Relaxed structures: P63/mmc Sr(0001) on Pm-3m RuAl(111)

1 cell of Sr(0001) on 1 of RuAl(111), with [2-1-10] along [10-1]; the film is strained by −1.5% and −1.5% in the plane and +0.3% along its normal. The learned potential PET-MAD placed the film on the substrate, for up to three pairs of terminations. DFT then relaxed up to 6 Å on each side of the interface, with the rest of the substrate held and the rest of the film rigid, and the same atoms of each slab alone.

The interface (7 Al, 7 Ru and 4 Sr atoms), relaxed in r2SCAN+rVV10:
18
Lattice="4.2124 0 0 -2.1062 3.6481 0 0 0 38.4" pbc="T T F"
Al 2.107 1.214 7.493
Ru 2.106 3.647 8.199
Al 0 2.432 9.108
Ru 2.106 1.215 9.966
Al 4.212 0 10.803
Ru 0 2.432 11.668
Al 2.106 1.216 12.521
Ru 0 0 13.387
Al 0.001 2.431 14.264
Ru 2.108 1.215 15.108
Al -2.103 3.646 15.911
Ru 0 2.432 16.88
Al 2.108 1.215 17.652
Ru -2.1 3.645 18.432
Sr 0.005 2.433 20.247
Sr 0.002 0.005 23.959
Sr -0.007 2.44 27.48
Sr 4.207 0.003 30.941

The slab of Pm-3m RuAl(111) alone (7 Al and 7 Ru atoms), relaxed in r2SCAN+rVV10:
14
Lattice="4.2124 0 0 -2.1062 3.6481 0 0 0 24" pbc="T T F"
Al 2.107 1.214 6.574
Ru 2.106 3.647 7.281
Al 0 2.432 8.189
Ru 2.106 1.215 9.047
Al 4.212 0 9.884
Ru 0 2.432 10.75
Al 2.106 1.216 11.603
Ru -2.103 3.646 12.486
Al 0.001 2.432 13.347
Ru 2.103 1.218 14.18
Al -2.103 3.646 15.011
Ru 0.007 2.428 15.966
Al 2.108 1.215 16.732
Ru -2.103 3.646 17.457

The strained slab of P63/mmc Sr(0001) alone (4 Sr atoms), relaxed in r2SCAN+rVV10:
4
Lattice="4.2124 0 0 -2.1062 3.6481 0 0 0 24" pbc="T T F"
Sr -0.005 2.44 6.777
Sr 2.095 3.642 10.238
Sr -0.009 2.439 13.762
Sr 4.205 0.002 17.223

The interface (7 Al, 7 Ru and 4 Sr atoms), relaxed in r2SCAN+rVV10:
18
Lattice="4.2124 0 0 -2.1062 3.6481 0 0 0 38.4" pbc="T T F"
Ru -0.001 2.429 7.401
Al 2.105 1.214 8.097
Ru 2.104 3.645 8.867
Al 0 2.432 9.827
Ru 2.107 1.216 10.668
Al 0 0 11.486
Ru 0 2.432 12.358
Al 2.107 1.216 13.241
Ru -2.105 3.648 14.078
Al -0.002 2.434 14.975
Ru 2.101 1.22 15.786
Al 4.21 0.002 16.654
Ru -0.002 2.434 17.652
Al 2.101 1.22 18.208
Sr -0.002 0.003 20.332
Sr 2.114 1.229 24.113
Sr -0.001 0.026 27.674
Sr 2.107 1.238 31.135

The slab of Pm-3m RuAl(111) alone (7 Al and 7 Ru atoms), relaxed in r2SCAN+rVV10:
14
Lattice="4.2124 0 0 -2.1062 3.6481 0 0 0 24" pbc="T T F"
Ru -0.001 2.429 6.576
Al 2.105 1.214 7.271
Ru 2.104 3.645 8.041
Al 0 2.432 9.001
Ru 2.107 1.216 9.842
Al 0 0 10.661
Ru 0 2.432 11.532
Al 2.109 1.215 12.42
Ru -2.102 3.645 13.262
Al 0.004 2.43 14.141
Ru 2.109 1.214 14.972
Al -2.104 3.647 15.808
Ru 0.005 2.429 16.754
Al 2.107 1.216 17.419
